Relaxed structures from a DFT study of gaseous VOCl2; name: dichlorooxovanadium

They can include metastable forms and fragments. An ion may have rearranged or come apart. Learned potentials proposed many of the starting structures.

The cation of VOCl2 (2 Cl, 1 O and 1 V atoms, charge +1, singlet), relaxed in ωB97X-D3(BJ):
4
pbc="F F F"
V -0.314 -0.093 -0.328
O 0.808 -0.866 -0.986
Cl 0.228 1.894 -0.197
Cl -0.722 -0.935 1.511

The anion of VOCl2 (2 Cl, 1 O and 1 V atoms, charge -1, triplet), relaxed in ωB97X-D3(BJ):
4
pbc="F F F"
V 0.082 -0.115 -0.139
O 0.741 -1.047 -1.251
Cl 0.186 2.188 -0.293
Cl -1.009 -1.025 1.683
